Relaxed point defects in Ag2GeSe2S (Cmc21)

Each is one defect in a periodic cell, named by the atoms that it adds and removes. Nearby atoms may have rearranged, and its site needn't be the most stable one. Unless it was free, the lattice is the bulk crystal's, which may come from another functional.

Ga in place of one Ge atom (Ag16GaGe7S8Se16, charge +1), loosely relaxed in r2SCAN+rVV10:
48
Lattice="0 7.2202 -6.5637 0 7.2202 6.5637 12.0961 0 0" pbc="T T T"
S 6.019 8.164 -4.379
Se 4.124 4.93 -4.078
Se 7.976 4.921 -4.053
Se 1.277 8.335 -4.121
Se 10.847 8.331 -4.123
Ge 6.049 6.048 -3.464
Ag 1.89 5.957 -3.225
Ag 10.211 5.967 -3.223
Ag 4.554 9.807 -3.173
Ag 7.506 9.793 -3.219
Ga 0.012 10.158 -3.167
S 6.071 6.23 -1.12
S 0.003 2.664 -1.046
S 0.029 9.935 -0.925
Se 4.112 2.288 -0.7
Se 7.983 2.288 -0.711
Se 2.003 5.844 -0.654
Se 4.04 9.394 -0.692
Se 8.063 9.396 -0.735
Se 10.1 5.862 -0.649
Se 1.998 13.062 -0.649
Se 10.105 13.06 -0.591
Ge 6.048 1.141 -0.157
Ge 6.058 8.336 -0.198
Ag 1.841 1.172 -0.122
Ag 10.254 1.191 -0.118
Ge 0 4.794 -0.141
Ag 4.403 11.918 -0.121
Ag 7.687 11.897 -0.08
Ag 4.4 4.771 -0.007
Ag 7.727 4.764 0.025
Ag 10.465 8.328 0.022
Ge 0.013 12.035 -0.027
Ag 1.645 8.297 0.077
S 12.044 4.83 2.215
S 6.039 8.158 2.156
S 0.004 11.862 2.31
Se 4.051 4.977 2.569
Se 8.054 4.983 2.598
Se 1.985 8.657 2.633
Se 10.118 8.675 2.585
Ge 6.049 6.058 3.09
Ge 0.002 9.726 3.169
Ag 1.732 6.171 3.348
Ag 4.41 9.693 3.28
Ag 7.693 9.666 3.267
Ag 10.338 6.234 3.428
S 6.067 6.265 5.438

Ga in place of one Ge atom (Ag32GaGe15S16Se32, charge -1), loosely relaxed in r2SCAN+rVV10:
96
Lattice="12.0961 -7.2202 0 -12.0961 -7.2202 0 0 -7.2202 -13.1274" pbc="T T T"
Ag 1.624 -20.552 -13.064
Ag -1.635 -20.546 -13.062
Ag -4.361 -16.951 -13.101
Ag -7.721 -16.927 -13.103
Ag 4.354 -16.945 -13.093
Ag 7.712 -16.933 -13.109
Ag 1.659 -13.353 -13.103
Ag -1.665 -13.342 -13.098
S 0.01 -17.046 -10.96
S -6.012 -13.484 -10.93
S 6.029 -13.483 -10.93
S 0.011 -9.869 -10.924
Se -4.064 -16.674 -10.518
Se 4.066 -16.675 -10.515
Se -10.103 -13.06 -10.529
Se 10.107 -13.058 -10.528
Se -1.984 -13.04 -10.526
Se 1.984 -13.038 -10.529
Se -4.066 -9.434 -10.529
Se 4.067 -9.438 -10.525
Ga 0.003 -19.181 -10.017
Ge -6.043 -15.587 -10.012
Ge 6.045 -15.586 -10.012
Ge 0.001 -11.969 -10.009
Ag -7.769 -11.976 -9.865
Ag 7.769 -11.977 -9.867
Ag -1.652 -15.543 -9.845
Ag 1.66 -15.538 -9.843
Ag -4.401 -11.914 -9.816
Ag 4.406 -11.917 -9.81
Ag -1.624 -8.287 -9.832
Ag 1.633 -8.29 -9.825
S -0.01 -11.782 -7.646
S -6.064 -8.17 -7.644
S 6.047 -8.17 -7.644
S -0.009 -4.552 -7.62
Se -1.961 -15.817 -7.259
Se 1.963 -15.82 -7.259
Se -8.014 -12.211 -7.255
Se 8.016 -12.215 -7.258
Se -1.973 -8.602 -7.252
Se -4.06 -12.22 -7.243
Se 4.06 -12.219 -7.238
Se 1.975 -8.606 -7.248
Ge 0 -16.934 -6.714
Ge -6.044 -13.291 -6.721
Ge 6.043 -13.291 -6.721
Ge -0.001 -9.688 -6.719
Ag -7.738 -9.708 -6.561
Ag -4.386 -9.717 -6.567
Ag 4.387 -9.715 -6.556
Ag 7.739 -9.712 -6.575
Ag -1.658 -6.1 -6.556
Ag 1.655 -6.102 -6.567
Ag -1.645 -13.34 -6.536
Ag 1.64 -13.343 -6.544
S 0.005 -9.863 -4.356
S -6.039 -6.254 -4.353
S 6.053 -6.255 -4.353
S 0.009 -2.638 -4.345
Se -1.973 -13.028 -3.967
Se 1.973 -13.024 -3.971
Se -8.028 -9.429 -3.976
Se -4.075 -9.429 -3.986
Se 4.073 -9.432 -3.98
Se 8.026 -9.428 -3.984
Se -1.977 -5.816 -3.968
Se 1.976 -5.816 -3.973
Ge 0.001 -11.948 -3.401
Ge -6.049 -8.355 -3.434
Ge 6.049 -8.356 -3.436
Ge 0.001 -4.737 -3.431
Ag -4.385 -11.921 -3.272
Ag 4.39 -11.921 -3.264
Ag -10.431 -8.296 -3.278
Ag -1.653 -8.309 -3.282
Ag 1.655 -8.311 -3.286
Ag 10.434 -8.301 -3.277
Ag -4.377 -4.701 -3.272
Ag 4.381 -4.702 -3.266
S -0.009 -11.775 -1.064
S -6.042 -8.181 -1.073
S 6.022 -8.182 -1.074
S -0.006 -4.574 -1.066
Se -4.071 -12.227 -0.7
Se 4.068 -12.224 -0.693
Se -10.128 -8.598 -0.702
Se -1.975 -8.601 -0.716
Se 1.974 -8.606 -0.72
Se 10.125 -8.597 -0.7
Se -4.068 -4.99 -0.694
Se 4.066 -4.988 -0.688
Ge -6.047 -6.07 -0.161
Ge 6.043 -6.071 -0.161
Ge -0.002 -2.463 -0.16
Ge -0.001 -9.663 -0.116

One Ge vacancy (Ag24Ge11S12Se24), relaxed in r2SCAN+rVV10:
71
Lattice="12.0961 0 0 -6.048 -10.8304 0 -12.0961 -21.6607 -13.1274" pbc="T T T"
Ag -7.816 -24.039 -13.082
Ag -13.409 -27.988 -12.943
Ag -1.502 -20.782 -12.514
S -6.42 -28.197 -11.062
S -12.039 -24.226 -10.908
Se -4.39 -24.072 -10.851
S -6.644 -20.856 -10.941
Se -10.168 -20.159 -10.804
Se -10.31 -27.598 -10.657
Se -14.179 -27.263 -10.589
Se -8.146 -24.104 -10.486
Se -0.357 -19.578 -10.549
Ge -12.129 -26.334 -9.981
Ge -6.211 -22.911 -9.994
Ag -4.845 -26.551 -9.862
Ag -2.11 -23.441 -9.877
Ag -10.282 -22.57 -9.898
Ag -5.315 -19.042 -9.901
Ag -7.936 -26.614 -9.723
Ag -8.397 -18.649 -9.326
S -6.007 -22.755 -7.656
Se -4.063 -19.526 -7.627
S -6.026 -15.423 -7.634
Se -1.947 -22.911 -7.359
S 0.361 -19.024 -7.393
Se 1.932 -15.78 -7.335
Se -4.09 -12.218 -7.292
Se -1.907 -15.99 -7.141
Se -8.061 -19.711 -7.006
Ge -5.936 -20.621 -6.78
Ag -7.884 -17.078 -6.811
Ge -6.077 -13.285 -6.788
Ag -1.586 -20.358 -6.656
Ag -4.338 -17.145 -6.622
Ag -1.725 -13.465 -6.574
Ge 0.114 -17.046 -6.542
Ag 1.845 -13.321 -6.515
Ag -4.54 -9.997 -6.033
S 0.547 -9.891 -4.455
S -6.188 -13.412 -4.42
S 0.041 -16.9 -4.191
Se -7.966 -16.721 -4.106
Se -4.121 -16.62 -4.057
Se -1.986 -12.742 -4.052
Se 4.01 -9.238 -4.048
Se 2.011 -13.147 -3.914
Se -4.015 -9.182 -3.63
Ge -6.093 -15.518 -3.5
Ag -1.84 -15.28 -3.516
Ge 0.089 -11.912 -3.471
Ag -4.575 -11.733 -3.494
Ag -0.989 -8.248 -3.438
Ge 5.993 -8.204 -3.383
Ag 4.257 -11.708 -3.284
Ag 1.93 -15.598 -3.003
Ag 2.085 -7.912 -2.592
S 0.075 -11.87 -1.078
S 5.785 -8.219 -1.072
S -0.074 -4.539 -1.133
Se -4.092 -12.192 -0.865
Se -1.707 -8.603 -0.937
Se 4.076 -4.856 -0.858
Se 10.179 -1.306 -0.656
Se 8.068 -5.341 -0.471
Ag 7.948 -2.766 -0.463
Ag -4.175 -9.575 -0.359
Se 2.14 -8.795 -0.16
Ag 1.797 -6.113 -0.237
Ge 5.905 -6.131 -0.229
Ge 0.049 -2.454 -0.17
Ge 0.053 -9.829 -0.044

One interstitial H atom (Ag16Ge8HS8Se16, charge +1), loosely relaxed in r2SCAN+rVV10:
49
Lattice="0 7.2202 -6.5637 0 7.2202 6.5637 12.0961 0 0" pbc="T T T"
S 6.009 8.166 -4.313
Se 4.054 4.965 -3.956
Se 1.951 8.561 -3.982
Se 10.077 8.623 -3.974
Se 8.053 5.011 -3.88
Ge 6.029 6.024 -3.391
Ge 12.085 9.677 -3.442
Ag 1.637 6.063 -3.31
Ag 10.487 6.14 -3.264
Ag 7.653 9.72 -3.258
Ag 4.306 9.698 -3.231
S 12.064 2.624 -1.086
S 0.026 9.825 -1.092
S 6.029 6.23 -1.038
Se 7.742 2.374 -0.793
Se 4.048 2.246 -0.694
Se 1.969 5.824 -0.725
Se 10.142 5.837 -0.694
Se 4.064 9.439 -0.65
Se 8.016 9.422 -0.696
Se 1.98 13.025 -0.684
Se 10.102 13 -0.66
Ge 0.005 11.925 -0.151
Ge 5.884 1.014 -0.058
H 8.822 1.553 -0.111
Ge 0.01 4.734 -0.147
Ge 6.038 8.351 -0.127
Ag 1.715 1.103 -0.028
Ag 4.315 4.755 0.034
Ag 1.685 8.305 0.002
Ag 10.41 8.346 -0.04
Ag 4.383 11.939 0.021
Ag 7.793 4.87 0.1
Ag 7.709 11.874 0.131
Ag 10.925 0.832 0.218
S 0.002 4.565 2.202
S 6.034 8.177 2.231
S 12.061 11.752 2.196
Se 4.057 4.972 2.616
Se 10.166 8.509 2.564
Se 1.979 8.557 2.588
Se 8.041 4.981 2.672
Ge 6.036 6.05 3.129
Ge 0.011 9.646 3.127
Ag 7.879 9.677 3.068
Ag 1.668 6.079 3.303
Ag 10.457 6.055 3.349
Ag 4.332 9.687 3.279
S 6.101 6.192 5.519

One interstitial H atom (Ag16Ge8HS8Se16, charge -1), loosely relaxed in r2SCAN+rVV10:
49
Lattice="0 7.2202 -6.5637 0 7.2202 6.5637 12.0961 0 0" pbc="T T T"
S 6.027 8.178 -4.355
Se 1.935 8.543 -4.073
Se 10.159 8.549 -4.102
Se 4.064 4.976 -3.896
Se 8.038 4.997 -3.9
Ag 1.529 6.055 -3.371
Ge 6.047 6.069 -3.409
Ag 10.567 6.078 -3.36
Ag 4.264 9.679 -3.354
Ag 7.823 9.657 -3.392
Ge 12.091 9.651 -3.425
S 0.017 2.768 -1.225
S 0.013 9.745 -1.068
S 6.07 6.264 -1.047
Se 1.999 5.77 -0.815
Se 10.104 5.779 -0.805
Se 7.956 9.537 -0.768
Se 8.058 2.21 -0.661
Se 4.151 9.56 -0.738
Se 4.03 2.204 -0.639
Se 1.991 12.993 -0.545
Se 10.117 12.998 -0.517
Ag 10.608 1.126 -0.177
Ge 6.048 1.177 -0.157
Ag 1.922 8.307 -0.172
Ag 10.204 8.323 -0.17
Ag 1.485 1.113 -0.137
Ge 6.052 8.381 -0.143
Ge 0.009 11.859 -0.115
Ag 4.376 4.725 -0.009
Ag 7.747 4.719 0.034
Ag 4.466 12.004 0.105
Ag 7.646 11.963 0.103
Ge 0.005 5.719 0.38
H 0.01 6.985 1.304
S 6.041 8.212 2.218
S 12.085 11.603 2.178
S 12.078 4.598 2.48
Se 1.997 8.508 2.472
Se 10.094 8.52 2.47
Se 4.073 4.991 2.582
Se 8.033 4.987 2.618
Ge 6.049 6.068 3.115
Ge 0 9.492 3.202
Ag 4.269 9.66 3.33
Ag 7.806 9.682 3.306
Ag 1.755 6.123 3.468
Ag 10.348 6.153 3.503
S 6.068 6.281 5.473

One interstitial H atom (Ag16Ge8HS8Se16, atomic moments summing to 0.7 μB), loosely relaxed in r2SCAN+rVV10:
49
Lattice="0 7.2202 -6.5637 0 7.2202 6.5637 12.0961 0 0" pbc="T T T"
Se 4.122 5.022 -3.979
S 6.029 8.334 -3.974
Se 1.946 8.551 -4.017
Se 10.093 8.612 -3.98
Se 7.99 5.042 -3.907
Ge -0.001 9.672 -3.457
Ag 1.701 6.043 -3.358
Ag 10.419 6.095 -3.324
Ge 6.035 6.179 -3.304
Ag 4.171 9.732 -3.074
Ag 7.814 9.789 -3.079
S 12.012 2.641 -1.081
S 0.062 9.828 -1.105
S 6.016 6.221 -0.977
Se 4.056 2.202 -0.77
Se 7.647 2.34 -0.824
Se 1.96 5.832 -0.762
Se 10.167 5.884 -0.728
Se 10.083 12.965 -0.654
Se 1.992 13.041 -0.647
Se 8.041 9.429 -0.533
Se 4.051 9.459 -0.503
H 8.817 1.605 -0.24
Ge 0.009 4.752 -0.156
Ge 0.014 11.932 -0.162
Ag 1.714 1.157 -0.083
Ag 4.279 4.672 -0.068
Ag 7.854 4.812 -0.052
Ge 6.038 8.342 -0.076
Ag 10.485 8.352 0.009
Ag 4.488 12.004 -0.003
Ge 5.831 0.898 0.093
Ag 1.656 8.27 0.054
Ag 7.576 11.939 0.104
Ag 10.884 0.818 0.186
S 0.02 4.579 2.2
S 6.035 8.068 2.226
S 12.073 11.751 2.191
Se 4.021 4.899 2.496
Se 8.092 4.926 2.513
Se 10.146 8.517 2.602
Se 1.985 8.569 2.627
Ge 6.044 5.889 3.045
Ge 0.004 9.647 3.132
Ag 7.807 9.681 3.066
Ag 4.415 9.719 3.219
Ag 1.717 6.071 3.334
Ag 10.431 6.039 3.353
S 6.107 6.168 5.304

One interstitial N atom (Ag16Ge8NS8Se16, charge -3), loosely relaxed in r2SCAN+rVV10:
49
Lattice="0 7.2202 -6.5637 0 7.2202 6.5637 12.0961 0 0" pbc="T T T"
Se 10.285 8.776 -4.154
Se 4.128 5.264 -4.06
Se 7.854 5.078 -4.024
Se 1.955 8.589 -4.027
Ag 10.425 6.167 -3.898
S 6.156 8.569 -3.739
Ge 6.048 6.407 -3.307
Ge 0.093 9.758 -3.24
Ag 1.764 6.17 -3.1
Ag 8.212 9.993 -3.137
Ag 4.066 9.793 -3.039
Se 10.015 5.909 -1.304
S 11.974 2.657 -1.111
S 5.959 6.253 -0.995
S 0.042 9.664 -0.883
Se 1.875 13.065 -0.87
Se 4.114 1.864 -0.726
Se 7.817 2.065 -0.643
Se 1.847 5.707 -0.561
Ag 4.328 4.396 -0.529
Se 3.976 9.508 -0.459
Se 7.986 9.452 -0.538
Ag 7.857 4.629 -0.382
Se 10.031 12.804 -0.38
Ag 10.18 1.041 -0.305
Ge 11.765 4.864 -0.213
Ag 1.643 1.161 -0.081
Ge 5.978 8.387 -0.071
Ge 0.06 11.835 -0.13
Ag 4.277 12.117 -0.137
Ag 10.28 8.065 0.044
Ag 7.358 11.927 0.021
Ge 6.006 0.661 0.264
Ag 1.72 8.152 0.258
N 11.089 4.761 1.454
Se 4.214 4.779 2.134
Se 8.219 5.098 2.235
S 5.931 8.129 2.211
S 0.233 11.764 2.208
Se 10.067 8.755 2.533
S 12.023 4.78 2.793
Se 2.076 8.661 2.792
Ge 6.13 5.87 2.876
Ag 2.13 6.051 2.918
Ge 0.015 9.668 3.178
Ag 7.532 9.794 3.404
Ag 4.489 10.05 3.44
Ag 9.919 6.518 3.792
S 6.02 6.079 5.072

One interstitial N atom (Ag16Ge8NS8Se16, charge -1), loosely relaxed in r2SCAN+rVV10:
49
Lattice="0 7.2202 -6.5637 0 7.2202 6.5637 12.0961 0 0" pbc="T T T"
S 5.96 8.207 -4.384
S 11.917 4.972 -4.211
Se 4.1 4.985 -4.05
Se 8.027 5.028 -4.007
Se 1.955 8.571 -4.01
Se 10.036 8.679 -3.978
Ge 6.046 6.09 -3.467
Ag 7.592 9.803 -3.374
Ge 12.074 9.622 -3.335
Ag 1.846 6.128 -3.227
Ag 4.259 9.767 -3.242
Ag 10.12 6.35 -2.894
S 12.046 2.528 -1.134
S 6.116 6.236 -1.101
S 0.472 9.316 -1.059
Se 1.96 13.126 -0.871
Se 10.151 13.134 -0.869
Se 8.038 9.463 -0.802
Se 8.01 2.139 -0.737
Se 4.052 2.187 -0.712
Se 1.96 5.528 -0.724
Se 4.058 9.33 -0.672
Se 10.047 5.493 -0.472
Ag 10.343 8.054 -0.444
Ge 6.022 1.089 -0.183
Ge 6.099 8.36 -0.175
Ge 12.081 4.426 -0.079
Ag 4.18 11.889 -0.116
Ag 1.618 1.134 -0.006
Ag 10.436 1.126 0.048
Ag 4.435 4.687 -0.01
Ag 7.903 11.974 -0.047
N 12.06 10.42 0.102
Ge 0.008 12.288 0.062
Ag 7.532 4.535 0.156
Ag 2.149 7.696 0.526
Ge 11.998 9.927 1.937
S 6.073 8.2 2.198
Se 10.091 8.648 2.243
S 0.068 4.505 2.3
Se 4.063 5.046 2.572
Se 8.065 5.088 2.647
Se 1.889 8.947 2.721
Ag 1.639 6.341 3.076
Ge 6.051 6.093 3.155
Ag 10.646 6.311 3.152
Ag 7.83 9.729 3.241
Ag 4.483 9.763 3.318
S 6.023 6.172 5.516

One interstitial N atom (Ag16Ge8NS8Se16, charge -2, atomic moments summing to 0.7 μB), loosely relaxed in r2SCAN+rVV10:
49
Lattice="0 7.2202 -6.5637 0 7.2202 6.5637 12.0961 0 0" pbc="T T T"
S 5.975 8.105 -4.358
Se 4.064 4.949 -4.215
S 11.901 4.963 -4.215
Se 8.054 4.934 -4.139
Se 1.973 8.552 -3.978
Se 10.015 8.7 -3.967
Ge 6.051 5.934 -3.527
Ag 7.492 9.892 -3.468
Ge 12.076 9.599 -3.338
Ag 4.312 9.786 -3.251
Ag 1.891 6.071 -3.233
Ag 10.013 6.323 -2.938
S 6.135 6.151 -1.266
S 12.064 2.545 -1.142
S 0.515 9.351 -1.08
Se 8.068 9.46 -0.937
Se 1.935 13.113 -0.915
Se 10.175 13.179 -0.9
Se 1.981 5.559 -0.711
Se 4.224 9.226 -0.702
Se 8.017 2.127 -0.599
Se 4.019 2.198 -0.472
Se 10.059 5.522 -0.48
Ag 10.287 8.107 -0.529
Ag 4.131 11.778 -0.277
Ag 7.959 11.926 -0.176
Ge 6.015 1.065 -0.103
Ge 0.001 4.451 -0.093
Ag 1.568 1.102 0.032
Ag 4.472 4.774 -0.025
Ge 6.258 8.214 -0.009
Ag 10.485 1.146 0.082
Ag 7.539 4.595 0.126
N 12.014 10.413 0.077
Ge 12.092 12.289 0.053
Ag 2.3 7.785 0.456
Ge 11.96 9.91 1.912
Se 10.059 8.628 2.228
S 0.081 4.486 2.284
Se 4.108 5.079 2.574
Se 8 5.197 2.624
S 5.936 8.374 2.574
Se 1.849 8.933 2.69
Ag 1.69 6.32 2.99
Ag 10.615 6.266 3.092
Ge 6.02 6.246 3.255
Ag 7.906 9.735 3.385
Ag 4.267 9.924 3.598
S 6.011 6.149 5.589

One interstitial Ni atom (Ag16Ge8NiS8Se16, charge +2, atomic moments summing to 1.8 μB), loosely relaxed in r2SCAN+rVV10:
49
Lattice="0 7.2202 -6.5637 0 7.2202 6.5637 12.0961 0 0" pbc="T T T"
S 6.009 8.19 -4.323
Se 7.966 4.947 -3.986
Se 4.056 4.983 -4.039
Se 1.972 8.631 -4.046
Se 10.067 8.557 -3.928
Ag 10.368 5.935 -3.493
Ge 6.012 6.061 -3.425
Ge 0.016 9.651 -3.4
Ag 1.781 6.157 -3.198
Ag 4.345 9.75 -3.242
Ag 7.521 9.838 -3.201
S 0.107 2.633 -1.142
S 6.028 6.26 -1.06
S 0.041 9.817 -1.071
Se 10.196 5.926 -0.892
Se 1.983 13.009 -0.92
Se 4.147 2.26 -0.706
Se 8.053 9.433 -0.704
Se 4.102 9.505 -0.658
Se 2.031 5.821 -0.616
Se 10.145 13.023 -0.59
Se 8.126 2.297 -0.524
Ge 0.022 4.765 -0.28
Ge 0.069 11.946 -0.164
Ag 1.787 1.022 -0.069
Ge 6.078 1.153 -0.091
Ge 6.061 8.39 -0.126
Ag 4.396 12.054 -0.081
Ag 10.604 1.074 0.012
Ag 7.875 4.956 -0.032
Ag 1.763 8.344 -0.008
Ag 10.426 8.357 0.004
Ag 7.684 11.894 0.009
Ag 4.439 4.712 0.076
Ni 9.406 3.27 1.39
S 11.477 4.394 1.999
S 6.086 8.22 2.228
S 0.167 11.8 2.177
Se 4.015 5.014 2.615
Se 8.122 5.087 2.626
Se 1.979 8.508 2.587
Se 10.113 8.668 2.558
Ag 1.347 6.01 3.084
Ge 5.993 6.094 3.099
Ge 0.044 9.681 3.079
Ag 4.325 9.721 3.264
Ag 7.775 9.72 3.389
Ag 10.58 6.312 3.484
S 6.167 6.296 5.457

One interstitial Ni atom (Ag16Ge8NiS8Se16, charge +4, atomic moments summing to 1.7 μB), loosely relaxed in r2SCAN+rVV10:
49
Lattice="0 7.2202 -6.5637 0 7.2202 6.5637 12.0961 0 0" pbc="T T T"
S 5.988 8.177 -4.361
Se 4.03 4.97 -4.025
Se 8.002 5.003 -3.975
Se 1.968 8.592 -4.038
Se 10.087 8.663 -3.951
Ge 0.045 9.773 -3.476
Ge 6.005 6.064 -3.449
Ag 10.384 6.062 -3.388
Ag 1.702 6.131 -3.318
Ag 4.29 9.68 -3.203
Ag 7.385 9.809 -3.047
S 0.019 2.623 -1.116
S 5.953 6.241 -1.082
S 0.07 9.875 -1.138
Se 2.043 5.84 -0.779
Se 10.195 5.898 -0.807
Se 2.024 13.067 -0.773
Se 4.047 2.194 -0.739
Se 8.016 2.241 -0.68
Se 4.056 9.443 -0.655
Se 10.116 13.043 -0.718
Se 8.059 9.401 -0.634
Ge 0.05 4.755 -0.24
Ge 0.03 11.985 -0.208
Ge 5.997 1.085 -0.137
Ag 7.785 4.892 -0.138
Ge 6.051 8.341 -0.118
Ag 1.675 1.07 -0.009
Ag 10.439 1.067 0.007
Ag 4.322 4.652 0.018
Ag 1.681 8.276 0.008
Ag 10.536 8.348 -0.025
Ag 4.373 11.935 -0.009
Ag 7.728 11.892 0.03
Ni 8.941 3.046 1.344
S 0.021 4.634 2.135
S 0.038 11.812 2.145
S 6.051 8.155 2.246
Se 8.067 4.978 2.518
Se 1.995 8.63 2.53
Se 10.125 8.592 2.527
Se 4.021 4.918 2.557
Ge 5.982 6.032 3.104
Ge 12.091 9.708 3.086
Ag 7.812 9.732 3.179
Ag 1.717 6.171 3.255
Ag 10.493 6.153 3.318
Ag 4.349 9.732 3.286
S 6.099 6.206 5.454

One interstitial Ni atom (Ag16Ge8NiS8Se16), loosely relaxed in r2SCAN+rVV10:
49
Lattice="0 7.2202 -6.5637 0 7.2202 6.5637 12.0961 0 0" pbc="T T T"
S 6.005 8.158 -4.359
Se 7.969 4.903 -3.998
Se 4.074 4.96 -4.006
Se 10.116 8.562 -3.967
Se 1.923 8.687 -3.94
Ag 10.367 6.016 -3.672
Ge 6.034 6.049 -3.428
Ag 7.743 9.679 -3.4
Ag 1.801 6.199 -3.254
Ag 4.351 9.715 -3.281
Ge 12.022 9.714 -3.295
S 0.04 2.667 -1.14
S 5.993 6.213 -1.064
Se 9.922 5.985 -0.999
S 12.052 9.793 -0.945
Se 7.983 9.442 -0.787
Se 4.05 2.174 -0.678
Se 1.903 5.803 -0.666
Se 4.054 9.447 -0.693
Se 1.988 13.033 -0.677
Se 8.021 2.23 -0.641
Se 10.115 13.037 -0.47
Ge 11.932 4.827 -0.351
Ge 6.046 1.11 -0.161
Ge 6.031 8.357 -0.18
Ge 0.03 11.933 -0.098
Ag 10.48 1.19 -0.015
Ag 4.323 4.668 0.014
Ag 1.711 8.299 0.012
Ag 7.619 11.886 -0.01
Ag 4.418 11.95 -0.041
Ag 1.625 1.085 0.05
Ag 7.719 4.749 0.061
Ag 10.291 8.31 0.073
Ni 10.3 5.15 1.149
S 6.044 8.175 2.157
S 0.171 11.784 2.24
S 11.982 4.576 2.385
Se 4.117 4.994 2.591
Se 2.006 8.552 2.599
Se 10.092 8.68 2.622
Se 8.258 4.981 2.655
Ge 6.151 6.038 3.034
Ge 0.037 9.664 3.109
Ag 1.625 6.093 3.311
Ag 4.385 9.705 3.313
Ag 7.627 9.673 3.371
Ag 10.627 6.362 3.634
S 6.082 6.247 5.425

One interstitial Ni atom (Ag16Ge8NiS8Se16, charge +1, atomic moments summing to 0.9 μB), loosely relaxed in r2SCAN+rVV10:
49
Lattice="0 7.2202 -6.5637 0 7.2202 6.5637 12.0961 0 0" pbc="T T T"
S 5.956 8.201 -4.304
Se 4.045 4.988 -3.999
Se 7.959 4.954 -3.959
Se 10.099 8.536 -3.959
Se 2.007 8.665 -4.045
Ag 10.379 5.941 -3.514
Ge 6.005 6.075 -3.404
Ge 0.019 9.633 -3.406
Ag 7.611 9.742 -3.262
Ag 1.758 6.197 -3.216
Ag 4.362 9.857 -3.233
S 0.149 2.639 -1.163
S 0.055 9.802 -1.068
S 6.04 6.27 -1.045
Se 10.192 5.914 -0.901
Se 1.982 12.992 -0.928
Se 4.152 2.267 -0.68
Se 4.107 9.524 -0.657
Se 8.044 9.454 -0.716
Se 2.03 5.808 -0.634
Se 10.14 12.999 -0.59
Se 8.157 2.273 -0.515
Ge 0.016 4.759 -0.271
Ge 0.067 11.934 -0.169
Ag 1.796 1 -0.066
Ag 10.678 1.047 -0.052
Ge 6.103 1.171 -0.071
Ge 6.063 8.406 -0.116
Ag 7.878 4.928 -0.02
Ag 1.788 8.326 -0.017
Ag 10.403 8.357 -0.026
Ag 7.66 11.903 0.033
Ag 4.403 12.071 -0.039
Ag 4.456 4.721 0.09
Ni 9.504 3.254 1.35
S 11.442 4.371 1.988
S 6.086 8.268 2.227
S 0.177 11.795 2.171
Se 10.12 8.678 2.542
Se 8.053 5.014 2.626
Se 3.99 5.108 2.619
Se 1.977 8.472 2.59
Ag 1.224 6.001 3.101
Ge 6.012 6.127 3.109
Ge 0.056 9.674 3.069
Ag 4.3 9.711 3.281
Ag 7.784 9.713 3.423
Ag 10.438 6.283 3.453
S 6.15 6.319 5.492

One interstitial Ni atom (Ag16Ge8NiS8Se16, charge +3, atomic moments summing to 1 μB), relaxed in r2SCAN+rVV10:
49
Lattice="0 7.2202 -6.5637 0 7.2202 6.5637 12.0961 0 0" pbc="T T T"
S 6.009 8.2 -4.305
Se 1.981 8.627 -4.072
Se 7.945 4.937 -3.985
Se 4.049 4.987 -4.035
Se 10.063 8.543 -3.942
Ag 10.358 5.911 -3.533
Ge 6.004 6.076 -3.407
Ge 0.005 9.623 -3.405
Ag 1.805 6.179 -3.169
Ag 4.314 9.747 -3.219
Ag 7.547 9.846 -3.186
S 0.097 2.64 -1.142
S 0.019 9.83 -1.081
S 6.007 6.262 -1.044
Se 1.987 13.017 -0.959
Se 10.197 5.925 -0.923
Se 4.132 2.245 -0.705
Se 8.057 9.431 -0.694
Se 2.034 5.829 -0.598
Se 4.098 9.506 -0.644
Se 10.146 13.024 -0.61
Se 8.116 2.305 -0.537
Ge 0.013 4.761 -0.277
Ge 0.073 11.959 -0.176
Ag 1.768 1.007 -0.076
Ge 6.078 1.156 -0.072
Ge 6.063 8.383 -0.109
Ag 4.354 12.052 -0.064
Ag 10.591 1.07 -0.004
Ag 7.883 4.975 -0.042
Ag 10.429 8.333 0.014
Ag 1.74 8.355 0.001
Ag 7.696 11.892 0.012
Ag 4.419 4.694 0.085
Ni 9.407 3.27 1.362
S 11.492 4.377 2.009
S 6.093 8.203 2.249
S 0.199 11.817 2.168
Se 4.01 5.003 2.615
Se 8.126 5.094 2.626
Se 1.996 8.531 2.575
Se 10.139 8.665 2.556
Ag 1.39 6.039 3.056
Ge 5.998 6.08 3.116
Ge 0.057 9.707 3.078
Ag 4.339 9.725 3.286
Ag 7.81 9.706 3.387
Ag 10.583 6.299 3.465
S 6.154 6.297 5.475

One interstitial Zn atom (Ag16Ge8S8Se16Zn, charge +2), loosely relaxed in r2SCAN+rVV10:
49
Lattice="0 7.2202 -6.5637 0 7.2202 6.5637 12.0961 0 0" pbc="T T T"
S 6.001 8.169 -4.396
Se 10.1 8.607 -4.065
Se 1.926 8.696 -4.098
Se 4.051 4.997 -4.015
Se 8.02 4.96 -4.014
Ge 6.043 6.065 -3.481
Ag 1.681 6.194 -3.402
Ge 12.043 9.679 -3.426
Ag 4.32 9.63 -3.252
Ag 7.744 9.571 -3.31
Ag 10.283 6.156 -3.247
S 12.023 2.67 -1.123
S 6.119 6.265 -1.139
S 12.081 9.737 -1.052
Se 10.083 12.909 -0.875
Se 2.005 5.84 -0.809
Se 4.015 2.183 -0.681
Se 8.005 2.172 -0.716
Se 4.032 9.437 -0.697
Se 7.997 9.484 -0.727
Se 1.942 12.92 -0.739
Se 10.084 5.782 -0.581
Ge 6.01 1.119 -0.179
Ag 4.408 4.71 -0.204
Ge 0.072 4.768 -0.19
Ge 6.027 8.372 -0.211
Ge 12.026 11.859 -0.15
Ag 1.576 1.011 -0.133
Ag 10.385 0.964 -0.07
Ag 1.704 8.279 0.036
Ag 10.29 8.339 0.025
Ag 4.431 11.905 -0.004
Ag 7.636 11.964 -0.02
Ag 7.498 4.575 0.062
Zn 10.078 6.128 2.043
S 12.021 4.667 2.192
S 5.994 8.226 2.152
S 12.017 11.83 2.21
Se 4.267 4.863 2.423
Se 8.032 4.934 2.621
Se 1.971 8.535 2.618
Se 10.089 8.551 2.682
Ag 1.993 5.88 3.12
Ge 6.068 6.159 3.099
Ge 0.03 9.723 3.097
Ag 4.356 9.752 3.326
Ag 7.555 9.753 3.319
Ag 11.921 7.081 4.344
S 5.995 6.24 5.429
